Relaxed structures from a DFT study of Pt on Si's site in SiC (P63mc)

They can include metastable forms and reference structures, such as a clean host or a free molecule. Learned potentials proposed many of the starting structures, and made any amorphous part.

A periodic cell (C92PtSi91, charge -3, atomic moments summing to 0.6 μB), relaxed in r2SCAN:
184
Lattice="1.5389 7.9964 10.0772 10.7724 7.9964 0 -9.2335 10.6619 0" pbc="T T T"
Si -1.532 2.652 0.026
Si 1.527 2.655 0.037
Si -3.078 5.319 0.005
Si 0 5.313 0.011
Si 3.08 5.319 0.006
Si 6.157 5.334 0.009
Si -4.622 7.998 0.007
Si -1.542 7.987 0.011
Si 1.538 7.986 0.011
Si 4.62 7.998 0.006
Si 7.702 8 0.007
Si 10.769 8.012 0.02
Si -6.165 10.67 0.01
Si -3.083 10.663 0.009
Si -0.004 10.658 0.006
Si 3.073 10.663 0.006
Si 6.161 10.665 0.008
Si -4.627 13.334 0.015
Si -1.539 13.329 0.006
Si 1.541 13.332 0.005
Si 4.62 13.327 0.008
Si 0.008 15.998 0.008
Si 3.071 16.002 0.01
C 1.775 2.78 1.814
C 9.018 10.745 1.81
C 1.522 18.462 1.811
C 0.002 5.322 1.894
C 3.098 5.363 1.893
C -4.621 8.001 1.894
C -1.541 7.992 1.897
C 1.537 7.994 1.897
C 4.617 8.006 1.894
C 7.683 7.992 1.889
C -6.153 10.665 1.892
C -3.079 10.655 1.896
C -0.006 10.658 1.895
C 3.059 10.661 1.894
C 6.111 10.656 1.893
C -4.569 13.319 1.9
C -1.528 13.315 1.895
C 1.544 13.327 1.894
C 4.621 13.32 1.895
C 7.68 13.349 1.891
C -3.078 15.993 1.896
C -0.018 15.969 1.896
C 3.091 15.977 1.897
Si -1.549 4.413 2.515
Si 1.56 4.423 2.519
Si -3.088 7.108 2.521
Si -0.001 7.088 2.521
Si 3.088 7.112 2.52
Si 6.161 7.111 2.519
Si -4.632 9.779 2.52
Si -1.544 9.767 2.522
Si 1.53 9.769 2.522
Si 4.603 9.779 2.52
Si 7.693 9.776 2.519
Pt 10.792 9.809 2.458
Si -3.062 12.436 2.522
Si 0.007 12.439 2.519
Si 3.079 12.439 2.519
Si 6.161 12.427 2.518
Si -6.154 12.453 2.526
Si -4.617 15.096 2.518
Si -1.54 15.096 2.519
Si 1.537 15.114 2.518
Si 4.614 15.099 2.519
Si 0.007 17.782 2.518
Si 3.058 17.788 2.518
C 1.544 4.438 4.421
C -0.002 7.101 4.416
C 3.08 7.107 4.418
C -4.624 9.772 4.417
C -1.542 9.769 4.416
C 1.535 9.77 4.415
C 4.611 9.773 4.417
C 7.688 9.772 4.419
C -6.148 12.441 4.426
C -3.072 12.435 4.42
C 0.002 12.437 4.415
C 3.077 12.438 4.415
C 6.155 12.436 4.417
C 9.228 12.43 4.417
C -4.613 15.101 4.418
C -1.539 15.102 4.418
C 1.538 15.105 4.418
C 4.614 15.103 4.416
C 7.69 15.103 4.418
C -3.077 17.769 4.418
C 0 17.768 4.42
C 3.072 17.771 4.42
C 1.54 20.435 4.637
Si -0.001 5.31 5.032
Si -1.54 7.989 5.038
Si 1.538 7.99 5.041
Si 4.619 7.995 5.039
Si -3.085 10.658 5.037
Si -0.003 10.66 5.042
Si 3.076 10.659 5.042
Si 6.163 10.655 5.038
Si -4.621 13.323 5.042
Si -1.538 13.328 5.038
Si 1.54 13.33 5.039
Si 4.619 13.328 5.036
Si 7.7 13.317 5.038
Si -6.159 15.984 5.038
Si -3.078 15.993 5.039
Si 0 16.002 5.039
Si 3.074 16.003 5.038
Si 6.152 15.993 5.039
Si -1.529 18.665 5.037
Si 4.602 18.667 5.037
Si 9.251 10.641 5.054
Si 1.535 18.686 5.057
Si 3.059 21.307 5.054
C 1.539 7.993 6.924
C -3.084 10.658 6.921
C -0.004 10.662 6.923
C 3.077 10.663 6.924
C 6.156 10.661 6.926
C -4.61 13.328 6.936
C -1.537 13.33 6.921
C 1.539 13.326 6.924
C 4.617 13.331 6.92
C 7.691 13.328 6.932
C 10.769 13.323 6.923
C -6.146 15.992 6.926
C -3.076 15.993 6.931
C 0 15.988 6.935
C 3.076 15.989 6.934
C 6.152 15.994 6.93
C 9.231 15.99 6.923
C -4.614 18.659 6.925
C -1.539 18.657 6.935
C 4.613 18.658 6.934
C 1.537 18.633 6.966
C -0.021 21.335 6.965
C 3.102 21.337 6.965
Si -0.002 8.882 7.565
Si 3.079 8.884 7.567
Si 1.538 11.549 7.57
Si -1.549 11.553 7.557
Si 4.623 11.553 7.559
Si 7.69 11.552 7.579
Si -3.076 14.216 7.564
Si 0.001 14.212 7.564
Si 3.079 14.212 7.563
Si 6.155 14.216 7.563
Si 9.236 14.212 7.562
Si -7.694 16.87 7.557
Si -4.617 16.885 7.564
Si -1.537 16.883 7.563
Si 1.538 16.876 7.577
Si 4.612 16.883 7.563
Si 7.694 16.881 7.562
Si -3.077 19.55 7.564
Si 0.003 19.55 7.565
Si 6.152 19.546 7.563
Si 3.071 19.551 7.565
Si 1.539 22.207 7.565
Si 4.624 22.216 7.578
C 3.084 8.882 9.442
C -1.555 11.557 9.422
C 1.537 11.553 9.444
C 4.628 11.559 9.422
C 10.763 16.876 9.438
C 3.079 24.864 9.426
C -3.076 14.219 9.457
C 0 14.211 9.457
C 3.078 14.211 9.457
C 6.156 14.221 9.455
C 9.234 14.215 9.456
C -4.617 16.884 9.457
C -1.539 16.88 9.46
C 1.537 16.87 9.472
C 4.613 16.88 9.46
C 7.693 16.883 9.454
C -3.078 19.549 9.459
C -0.004 19.544 9.465
C 3.074 19.546 9.464
C 6.15 19.546 9.457
C -1.543 22.216 9.469
C 1.539 22.211 9.463
C 4.627 22.216 9.47

A periodic cell (C92PtSi91, charge -1, atomic moments summing to 1.8 μB), relaxed in r2SCAN:
184
Lattice="1.5389 7.9964 10.0772 10.7724 7.9964 0 -9.2335 10.6619 0" pbc="T T T"
Si -3.083 5.331 0.004
Si 0 5.324 0.007
Si 3.084 5.33 0.003
Si 6.159 5.332 0.006
Si -4.621 7.997 0.004
Si -1.542 7.991 0.008
Si 1.539 7.989 0.009
Si 4.62 7.998 0.004
Si 7.699 7.997 0.005
Si -6.16 10.663 0.007
Si -3.081 10.66 0.008
Si -0.003 10.655 0.008
Si 3.074 10.658 0.006
Si 6.152 10.663 0.003
Si -4.615 13.329 0.008
Si -1.539 13.324 0.008
Si 1.539 13.323 0.005
Si 4.617 13.324 0.006
Si 0.002 15.987 0.005
Si 3.077 15.988 0.006
C 1.704 2.76 1.823
C 9.068 10.756 1.821
C 1.538 18.466 1.823
C 0 5.333 1.892
C 3.096 5.356 1.891
C -4.622 8 1.892
C -1.541 7.995 1.895
C 1.54 7.995 1.896
C 4.62 8.004 1.892
C 7.693 7.993 1.89
C -6.156 10.661 1.893
C -3.079 10.656 1.896
C -0.003 10.657 1.897
C 3.067 10.658 1.894
C 6.127 10.662 1.891
C -4.586 13.326 1.895
C -1.533 13.316 1.896
C 1.541 13.319 1.894
C 4.618 13.318 1.893
C 7.678 13.352 1.891
C -3.073 15.994 1.893
C -0.013 15.963 1.893
C 3.09 15.965 1.893
Si -1.553 4.453 2.52
Si 1.553 4.454 2.521
Si -3.087 7.116 2.521
Si -0.001 7.102 2.521
Si 3.087 7.115 2.522
Si 6.16 7.111 2.521
Si -4.625 9.774 2.52
Si -1.543 9.769 2.523
Si 1.534 9.769 2.524
Si 4.608 9.776 2.522
Si 7.679 9.776 2.52
Pt 10.772 9.772 2.507
Si -6.14 12.443 2.523
Si -3.068 12.434 2.522
Si 0.002 12.434 2.524
Si 3.078 12.434 2.523
Si 6.156 12.436 2.521
Si -4.611 15.105 2.52
Si -1.542 15.092 2.522
Si 1.539 15.098 2.523
Si 4.619 15.093 2.521
Si -0.004 17.75 2.523
Si 3.081 17.751 2.523
C 1.542 4.441 4.418
C -0.001 7.105 4.415
C 3.079 7.107 4.417
C -4.62 9.771 4.415
C -1.54 9.771 4.417
C 1.537 9.771 4.417
C 4.614 9.772 4.417
C 7.692 9.773 4.417
C -6.154 12.439 4.42
C -3.076 12.436 4.418
C 0 12.436 4.419
C 3.077 12.436 4.418
C 6.155 12.437 4.418
C 9.228 12.437 4.417
C -4.615 15.102 4.416
C -1.541 15.101 4.418
C 1.538 15.101 4.42
C 4.617 15.101 4.417
C 7.692 15.104 4.417
C -3.078 17.769 4.417
C 0 17.764 4.421
C 3.075 17.764 4.421
C 1.539 20.432 4.608
Si -0.002 5.321 5.034
Si -1.54 7.992 5.04
Si 1.538 7.992 5.041
Si 4.617 7.995 5.04
Si -3.082 10.659 5.038
Si -0.001 10.659 5.043
Si 3.077 10.659 5.043
Si 6.159 10.658 5.038
Si -4.619 13.325 5.04
Si -1.54 13.327 5.04
Si 1.539 13.326 5.042
Si 4.618 13.326 5.038
Si 7.696 13.324 5.04
Si -6.156 15.988 5.038
Si -3.079 15.992 5.039
Si -0.001 15.993 5.042
Si 3.077 15.992 5.042
Si 6.154 15.992 5.04
Si -1.535 18.659 5.038
Si 4.61 18.659 5.038
Si 9.228 10.662 5.064
Si 1.538 18.651 5.066
Si 3.081 21.324 5.064
C 1.539 7.992 6.926
C -3.082 10.659 6.923
C -0.003 10.662 6.928
C 3.078 10.661 6.928
C 6.158 10.66 6.926
C -4.615 13.325 6.931
C -1.539 13.328 6.924
C 1.539 13.326 6.929
C 4.619 13.328 6.924
C 7.693 13.327 6.931
C 10.77 13.322 6.923
C -6.151 15.989 6.925
C -3.079 15.992 6.929
C -0.001 15.988 6.934
C 3.077 15.988 6.934
C 6.155 15.993 6.929
C 9.233 15.991 6.926
C -4.616 18.658 6.927
C -1.54 18.656 6.931
C 4.615 18.656 6.931
C 1.537 18.639 6.96
C -0.014 21.328 6.959
C 3.091 21.328 6.958
Si -0.001 8.882 7.562
Si 3.079 8.882 7.563
Si 1.539 11.55 7.563
Si -1.548 11.553 7.553
Si 4.624 11.552 7.552
Si 7.69 11.552 7.573
Si -3.078 14.215 7.56
Si -0.001 14.212 7.562
Si 3.08 14.211 7.561
Si 6.157 14.216 7.56
Si 9.235 14.214 7.56
Si -7.695 16.87 7.552
Si -4.619 16.882 7.561
Si -1.54 16.879 7.562
Si 1.538 16.872 7.575
Si 4.616 16.879 7.562
Si 7.696 16.881 7.56
Si -3.078 19.547 7.562
Si -0.002 19.544 7.569
Si 3.076 19.544 7.568
Si 6.153 19.544 7.56
Si 1.538 22.21 7.566
Si 4.622 22.212 7.572
C 3.08 8.883 9.45
C -1.558 11.559 9.431
C 1.538 11.552 9.45
C 4.635 11.559 9.431
C 10.771 16.879 9.449
C 3.079 24.856 9.431
C -3.082 14.217 9.454
C -0.001 14.213 9.456
C 3.079 14.212 9.456
C 6.16 14.219 9.454
C 9.237 14.215 9.454
C -4.619 16.881 9.455
C -1.54 16.879 9.457
C 1.538 16.871 9.467
C 4.615 16.878 9.458
C 7.695 16.881 9.454
C -3.078 19.547 9.457
C -0.003 19.542 9.464
C 3.075 19.54 9.463
C 6.149 19.545 9.455
C -1.538 22.215 9.465
C 1.538 22.206 9.46
C 4.62 22.208 9.462
Si -0.012 10.667 10.066
Si 3.089 10.667 10.066
Si 3.078 26.64 10.067

A periodic cell (C92PtSi91, charge +1, atomic moments summing to 0.6 μB), relaxed in r2SCAN:
184
Lattice="1.5389 7.9964 10.0772 10.7724 7.9964 0 -9.2335 10.6619 0" pbc="T T T"
Si 6.156 5.335 0.003
Si -4.614 7.998 0.002
Si -1.54 7.996 0.006
Si 1.542 7.997 0.004
Si 4.618 8 0
Si -3.078 10.662 0.004
Si 0.001 10.66 0.005
Si 3.079 10.663 0.002
Si -1.539 13.328 0.004
Si 1.54 13.328 0.003
Si 4.621 13.327 0.001
Si -0.002 15.992 0.001
C 1.66 2.751 1.783
C 9.143 10.729 1.827
C 0.003 5.342 1.886
C 3.095 5.346 1.883
C -4.616 7.998 1.891
C -1.54 7.999 1.893
C 1.542 8 1.891
C 4.62 8 1.889
C 7.697 7.996 1.892
C -6.155 10.661 1.891
C -3.077 10.663 1.892
C 0.001 10.662 1.891
C 3.079 10.664 1.889
C 6.15 10.668 1.886
C -4.603 13.335 1.885
C -1.537 13.327 1.891
C 1.54 13.326 1.89
C 4.618 13.329 1.889
C 7.687 13.335 1.886
C -3.075 15.996 1.891
C -0.002 15.981 1.889
C 3.08 15.982 1.887
C 1.537 18.541 1.856
Si -1.54 4.488 2.535
Si 1.551 4.487 2.52
Si -3.077 7.117 2.527
Si 0.002 7.121 2.522
Si 3.081 7.12 2.521
Si 6.151 7.107 2.524
Si -4.608 9.772 2.525
Si -1.538 9.775 2.523
Si 1.54 9.776 2.52
Si 4.61 9.773 2.522
Si 7.67 9.761 2.538
Pt 10.802 9.795 2.518
Si -6.119 12.432 2.524
Si -3.069 12.437 2.523
Si 0.002 12.437 2.521
Si 3.078 12.439 2.52
Si 6.153 12.442 2.525
Si -4.609 15.11 2.524
Si -1.544 15.098 2.526
Si 1.538 15.098 2.526
Si 4.625 15.1 2.525
Si -0.029 17.744 2.549
Si 3.109 17.743 2.548
C 1.538 4.437 4.412
C -0.001 7.106 4.416
C 3.08 7.107 4.414
C -4.62 9.774 4.418
C -1.541 9.773 4.416
C 1.538 9.773 4.413
C 4.615 9.773 4.413
C 7.689 9.771 4.421
C -6.16 12.439 4.414
C -3.079 12.438 4.415
C 0 12.438 4.414
C 3.078 12.44 4.412
C 6.155 12.439 4.416
C 9.231 12.436 4.421
C -4.615 15.105 4.416
C -1.541 15.101 4.417
C 1.538 15.103 4.416
C 4.617 15.104 4.416
C 7.693 15.105 4.418
C -3.077 17.77 4.417
C -0.006 17.757 4.431
C 3.076 17.762 4.43
C 1.51 20.4 4.579
Si -0.001 5.333 5.044
Si -1.54 7.997 5.04
Si 1.54 7.997 5.034
Si 4.618 7.996 5.038
Si -3.078 10.662 5.039
Si -0.001 10.662 5.034
Si 3.076 10.663 5.033
Si 6.149 10.663 5.04
Si -4.613 13.33 5.042
Si -1.539 13.325 5.039
Si 1.538 13.326 5.037
Si 4.615 13.329 5.037
Si 7.689 13.331 5.046
Si -6.151 15.994 5.04
Si -3.076 15.993 5.043
Si 3.077 15.982 5.049
Si 6.154 15.994 5.044
Si 4.617 18.656 5.05
Si 9.202 10.667 5.076
Si -0.003 15.979 5.05
Si 1.53 18.614 5.088
Si -1.543 18.654 5.053
Si 3.091 21.328 5.063
C 1.541 7.995 6.923
C -3.08 10.662 6.926
C 0 10.662 6.923
C 3.081 10.664 6.92
C 6.159 10.662 6.923
C -4.616 13.328 6.928
C -1.54 13.328 6.926
C 1.539 13.329 6.923
C 4.619 13.333 6.921
C 7.695 13.33 6.932
C 10.772 13.326 6.929
C -6.153 15.992 6.927
C -3.077 15.994 6.93
C -0.002 15.988 6.935
C 3.078 15.989 6.935
C 6.156 15.996 6.93
C 9.234 15.993 6.927
C -4.615 18.658 6.925
C -1.54 18.658 6.935
C 4.616 18.659 6.932
C 3.078 21.323 6.945
C 1.538 18.639 6.963
C -0.009 21.327 6.955
Si 0 8.884 7.546
Si 3.082 8.885 7.544
Si -1.543 11.552 7.544
Si 1.54 11.556 7.54
Si 4.625 11.558 7.538
Si -7.693 16.88 7.55
Si 7.687 11.556 7.57
Si -3.077 14.217 7.559
Si -0.001 14.212 7.559
Si 3.079 14.213 7.558
Si 6.156 14.22 7.559
Si 9.234 14.219 7.56
Si -4.614 16.883 7.558
Si -1.538 16.879 7.565
Si 1.538 16.866 7.578
Si 4.617 16.88 7.562
Si 7.696 16.883 7.558
Si -3.079 19.548 7.559
Si -0.002 19.542 7.573
Si 3.078 19.54 7.57
Si 6.156 19.547 7.56
Si 1.537 22.215 7.568
Si 4.623 22.214 7.565
C 3.085 8.888 9.442
C -1.548 11.557 9.44
C 1.543 11.561 9.433
C 4.638 11.564 9.421
C 10.773 16.883 9.447
C 3.08 24.87 9.448
C -3.077 14.219 9.454
C -0.001 14.216 9.454
C 3.08 14.217 9.453
C 6.16 14.222 9.453
C 9.236 14.218 9.455
C -4.615 16.883 9.454
C -1.538 16.882 9.458
C 1.539 16.876 9.465
C 4.618 16.883 9.456
C 7.697 16.883 9.454
C -3.078 19.549 9.455
C 0 19.547 9.462
C 3.079 19.548 9.46
C 6.157 19.548 9.454
C -1.537 22.217 9.46
C 1.54 22.213 9.459
C 4.62 22.212 9.457
Si 1.544 7.999 10.037
Si 0.004 10.672 10.022
Si 3.095 10.679 10.007
Si -1.539 13.332 10.072
Si 1.54 13.334 10.069
Si 4.623 13.333 10.067
Si 9.233 15.993 10.076
Si -4.613 18.658 10.073
Si 7.693 18.658 10.072
Si -3.074 21.328 10.07
Si 4.622 23.988 10.075

A periodic cell (C48PtSi47, charge +2), relaxed in HSE06:
96
Lattice="0 0 10.0772 9.2335 5.3309 0 0 10.6619 0" pbc="T T T"
C 7.6 8.052 1.847
C 0.002 10.557 1.847
C 1.613 2.708 1.852
C 4.618 2.669 1.882
C 0.001 5.336 1.887
C 3.084 5.33 1.883
C 6.153 5.329 1.89
C 1.537 7.989 1.881
C 4.604 8.002 1.882
C 3.083 10.659 1.886
C 6.147 10.665 1.881
C 7.694 13.314 1.883
Si 4.612 4.439 2.528
Si 1.541 4.498 2.542
Si 3.077 7.108 2.526
Si 6.101 7.085 2.54
Pt 9.223 7.104 2.495
Si 1.59 9.741 2.54
Si 4.621 9.769 2.524
Si 7.691 9.833 2.54
Si 3.128 12.411 2.542
Si 6.156 12.438 2.526
Si 9.232 12.444 2.526
Si 7.648 15.069 2.541
C 1.541 4.449 4.419
C 4.616 4.441 4.416
C 0 7.108 4.415
C 3.077 7.108 4.412
C 6.148 7.106 4.418
C 1.545 9.768 4.418
C 4.617 9.772 4.414
C 7.693 9.78 4.418
C 3.085 12.436 4.418
C 6.156 12.438 4.412
C 7.69 15.098 4.419
C -0.001 1.776 4.506
Si 0 5.339 5.05
Si 3.086 5.338 5.045
Si 6.149 5.327 5.05
Si 1.541 7.987 5.045
Si 4.607 8 5.044
Si 3.087 10.657 5.049
Si 6.149 10.667 5.044
Si 4.627 13.33 5.045
Si 7.693 13.317 5.045
Si 1.585 2.691 5.056
Si 7.649 8.023 5.058
Si 0.001 10.608 5.058
C 0.001 0.001 6.933
C 1.539 2.665 6.933
C 0.001 5.332 6.929
C 3.079 5.332 6.928
C 6.154 5.33 6.929
C 1.54 7.995 6.927
C 4.614 7.996 6.927
C 7.695 7.996 6.934
C 3.08 10.662 6.928
C 6.155 10.663 6.927
C 4.62 13.327 6.928
C 7.694 13.325 6.928
Si 0.001 3.563 7.549
Si 6.144 8.891 7.55
Si 1.548 11.546 7.549
Si 3.09 3.56 7.551
Si 1.542 6.22 7.558
Si 4.617 6.221 7.557
Si 7.688 6.214 7.55
Si 0.001 8.872 7.55
Si 3.078 8.885 7.557
Si 7.695 11.549 7.557
Si 4.619 11.551 7.557
Si 6.159 14.214 7.558
C 0 3.559 9.448
C 7.691 6.217 9.449
C 0 8.872 9.448
C 6.144 8.891 9.448
C 1.544 11.548 9.447
C 3.088 3.56 9.45
C 1.54 6.218 9.452
C 4.618 6.22 9.453
C 3.076 8.886 9.451
C 7.696 11.548 9.451
C 4.617 11.552 9.451
C 6.158 14.216 9.453
Si 1.543 2.667 10.008
Si 7.687 8.001 10.007
Si 0.001 10.654 10.007
Si 0.001 5.34 10.071
Si 3.078 5.336 10.07
Si 6.147 5.326 10.071
Si 1.544 7.992 10.068
Si 4.609 7.994 10.069
Si 3.086 10.658 10.069
Si 6.155 10.669 10.068
Si 4.622 13.324 10.069
Si 7.689 13.321 10.07

A periodic cell (C48PtSi47, charge +1, net moment 1 μB), relaxed in HSE06:
96
Lattice="0 0 10.0772 9.2335 5.3309 0 0 10.6619 0" pbc="T T T"
C 1.653 2.747 1.783
C 7.613 8.049 1.84
C 0.003 5.343 1.88
C 3.087 5.341 1.877
C 6.152 5.324 1.888
C 1.543 7.991 1.884
C 4.614 7.995 1.884
C 3.085 10.657 1.884
C 6.153 10.663 1.881
C 4.624 13.326 1.876
C 7.69 13.315 1.886
C 9.224 15.885 1.868
Pt 0.035 1.796 2.504
Si 4.611 4.438 2.518
Si 1.546 4.479 2.511
Si 3.083 7.108 2.518
Si 6.133 7.089 2.533
Si 1.574 9.749 2.539
Si 4.623 9.765 2.518
Si 7.699 9.812 2.53
Si 3.106 12.428 2.512
Si 6.157 12.435 2.518
Si 9.231 12.446 2.519
Si 7.663 15.079 2.541
C 1.532 4.435 4.401
C 4.61 4.434 4.409
C 3.071 7.101 4.408
C 6.139 7.099 4.416
C 1.537 9.761 4.421
C 4.613 9.766 4.41
C 7.689 9.767 4.414
C 3.072 12.432 4.402
C 6.149 12.429 4.407
C 9.229 12.433 4.411
C 7.682 15.084 4.423
C 9.191 7.063 4.533
Si 1.548 2.665 5.035
Si 3.075 5.326 5.031
Si 6.146 5.32 5.042
Si 1.536 7.983 5.041
Si 4.603 7.992 5.039
Si 3.078 10.655 5.038
Si 6.148 10.658 5.039
Si 9.231 10.659 5.035
Si 4.616 13.321 5.032
Si 7.687 13.309 5.043
Si 7.653 7.997 5.056
Si 9.22 15.94 5.067
C 1.536 2.659 6.919
C 3.076 5.33 6.914
C 6.152 5.325 6.925
C 1.539 7.99 6.927
C 4.612 7.991 6.924
C 7.683 7.994 6.934
C 3.079 10.656 6.921
C 6.152 10.657 6.924
C 9.232 10.66 6.919
C 4.618 13.321 6.915
C 7.691 13.319 6.928
C 9.232 15.972 6.945
Si 3.088 3.556 7.535
Si 9.23 8.887 7.538
Si 1.543 11.54 7.546
Si 1.539 6.214 7.553
Si 4.615 6.215 7.554
Si 7.69 6.21 7.551
Si 0 8.865 7.561
Si 3.077 8.88 7.557
Si 6.144 8.885 7.555
Si 4.616 11.547 7.553
Si 7.692 11.545 7.554
Si 6.155 14.21 7.554
C 0.006 3.563 9.43
C 3.097 3.563 9.417
C 1.542 6.219 9.448
C 4.621 6.22 9.449
C 7.694 6.214 9.447
C 6.151 8.887 9.447
C 1.548 11.548 9.44
C 4.619 11.549 9.449
C 7.695 11.55 9.449
C 6.159 14.214 9.45
C 0.002 8.875 9.456
C 3.081 8.882 9.452
Si 1.554 2.677 10.004
Si 7.702 7.999 10.022
Si 0.005 10.663 10.037
Si 0.001 5.335 10.065
Si 3.081 5.331 10.062
Si 6.154 5.327 10.073
Si 1.544 7.994 10.072
Si 4.618 7.992 10.073
Si 3.082 10.657 10.069
Si 6.157 10.662 10.069
Si 4.618 13.327 10.062
Si 7.692 13.324 10.075

A periodic cell (C48PtSi47, net moment 2 μB), relaxed in HSE06:
96
Lattice="0 0 10.0772 9.2335 5.3309 0 0 10.6619 0" pbc="T T T"
Si 4.617 2.667 0
Si 3.08 5.335 0.001
Si 1.538 7.998 -0.001
Si 3.073 10.664 0.002
Si 7.692 13.326 0.003
C 1.664 2.769 1.837
C 7.58 8.039 1.795
C 9.185 15.861 1.842
C 0.003 5.34 1.887
C 6.14 5.321 1.887
C 3.085 5.357 1.89
C 1.535 7.998 1.888
C 4.603 8.002 1.886
C 3.073 10.666 1.892
C 6.148 10.659 1.885
C 4.626 13.324 1.888
C 7.68 13.306 1.891
Pt -0.001 1.781 2.501
Si 4.605 4.44 2.52
Si 1.552 4.476 2.529
Si 3.077 7.119 2.519
Si 6.136 7.095 2.514
Si 1.541 9.767 2.532
Si 4.612 9.771 2.519
Si 7.698 9.786 2.514
Si 3.092 12.445 2.53
Si 6.153 12.429 2.519
Si 9.226 12.444 2.52
Si 7.66 15.078 2.532
C 1.544 4.446 4.42
C 4.614 4.439 4.414
C 0 7.107 4.414
C 3.08 7.108 4.411
C 6.158 7.105 4.407
C 1.54 9.766 4.42
C 4.618 9.771 4.413
C 7.699 9.766 4.407
C 3.084 12.439 4.42
C 6.156 12.433 4.411
C 7.69 15.095 4.421
C 0.025 1.757 4.575
Si 0.003 5.33 5.037
Si 3.081 5.333 5.041
Si 6.154 5.328 5.036
Si 1.542 7.99 5.04
Si 4.618 7.995 5.035
Si 7.694 7.992 5.048
Si 3.08 10.66 5.039
Si 6.158 10.658 5.034
Si 4.622 13.325 5.04
Si 7.693 13.319 5.041
Si 1.56 2.672 5.064
Si 0.001 10.639 5.065
C 1.556 2.672 6.949
C 0 5.333 6.923
C 3.082 5.334 6.927
C 6.155 5.329 6.922
C 1.542 7.992 6.926
C 4.617 7.996 6.921
C 7.69 7.999 6.934
C 0.002 10.641 6.949
C 3.078 10.66 6.927
C 6.155 10.664 6.92
C 4.621 13.326 6.925
C 7.693 13.323 6.927
Si 7.694 6.214 7.549
Si 6.149 8.89 7.548
Si 0.006 3.558 7.552
Si 3.093 3.562 7.563
Si 1.542 6.218 7.558
Si 4.62 6.221 7.557
Si 0.002 8.868 7.563
Si 3.079 8.883 7.557
Si 1.542 11.549 7.562
Si 7.695 11.548 7.557
Si 4.617 11.551 7.558
Si 6.158 14.214 7.558
C 0.002 3.564 9.441
C 3.094 3.565 9.444
C 7.684 6.215 9.437
C 0 8.871 9.448
C 6.141 8.896 9.429
C 1.539 0.891 9.457
C 1.542 6.221 9.454
C 4.618 6.224 9.452
C 3.077 8.886 9.453
C 4.616 11.552 9.454
C 7.693 11.55 9.453
C 6.157 14.215 9.453
Si 9.221 5.329 10.049
Si 7.688 7.999 10.022
Si 1.544 2.679 10.057
Si 0 5.333 10.074
Si 6.152 5.329 10.075
Si 4.617 8 10.074
Si 6.153 10.661 10.072

A periodic cell (C48PtSi47, charge -1, net moment 3 μB), relaxed in HSE06:
96
Lattice="0 0 10.0772 9.2335 5.3309 0 0 10.6619 0" pbc="T T T"
Si 4.617 2.668 0.004
Si 0.001 5.327 0.002
Si 3.082 5.33 0.004
Si 6.159 5.332 0.003
Si 1.536 7.994 0.004
Si 4.615 8.001 0.005
Si 3.074 10.664 0.003
Si 6.152 10.661 0.004
Si 7.697 13.323 0.005
C 1.686 2.75 1.823
C 7.541 8.084 1.821
C -0.001 10.486 1.822
C 3.087 5.347 1.891
C 6.151 5.328 1.889
C 1.547 7.975 1.891
C 4.593 7.999 1.892
C 3.081 10.658 1.888
C 6.141 10.68 1.891
C 9.232 10.666 1.888
C 4.636 13.327 1.891
C 7.685 13.307 1.892
Si 1.545 4.447 2.516
Si 4.612 4.44 2.515
Si 3.076 7.107 2.516
Si 6.144 7.112 2.516
Pt 9.229 7.107 2.503
Si 1.54 9.761 2.516
Si 4.615 9.772 2.516
Si 7.684 9.78 2.516
Si 3.086 12.442 2.516
Si 6.154 12.438 2.516
Si 9.231 12.438 2.516
Si 7.692 15.093 2.516
C 3.081 1.778 4.414
C 1.542 4.445 4.414
C 4.615 4.441 4.413
C 0 7.109 4.413
C 3.078 7.108 4.412
C 6.152 7.109 4.414
C 1.538 9.769 4.414
C 4.617 9.772 4.414
C 7.691 9.774 4.414
C 6.156 12.438 4.412
C 7.693 15.099 4.415
C 9.232 7.107 4.587
Si 0 5.328 5.032
Si 3.079 5.332 5.035
Si 6.157 5.331 5.032
Si 1.541 7.996 5.035
Si 4.616 7.995 5.036
Si 3.076 10.663 5.031
Si 6.157 10.662 5.035
Si 4.618 13.326 5.035
Si 7.694 13.326 5.036
Si 1.542 2.667 5.052
Si 7.691 7.998 5.054
Si -0.001 10.658 5.053
C 1.556 2.675 6.944
C 0.002 5.331 6.922
C 3.081 5.335 6.923
C 6.156 5.329 6.923
C 1.541 7.993 6.923
C 4.612 7.997 6.924
C 7.68 8.005 6.946
C 0 10.643 6.945
C 3.077 10.663 6.922
C 6.153 10.664 6.923
C 4.621 13.326 6.923
C 7.693 13.321 6.924
Si 1.539 0.889 7.558
Si 0.002 3.554 7.558
Si 3.091 3.562 7.56
Si 1.542 6.218 7.558
Si 4.62 6.222 7.558
Si 7.695 6.219 7.558
Si 0 8.87 7.56
Si 3.076 8.886 7.558
Si 6.145 8.892 7.561
Si 7.695 11.546 7.558
Si 4.616 11.551 7.558
Si 6.159 14.215 7.558
C 0.001 3.56 9.447
C 3.097 3.565 9.437
C 7.691 6.217 9.447
C 0 8.864 9.437
C 6.139 8.895 9.437
C 1.544 11.548 9.447
C 1.543 6.218 9.453
C 4.619 6.224 9.453
C 3.075 8.885 9.452
C 7.693 11.548 9.453
C 4.617 11.554 9.453
C 6.16 14.214 9.454
Si 1.548 2.67 10.063
Si 7.686 8.001 10.063
Si 0 10.651 10.063
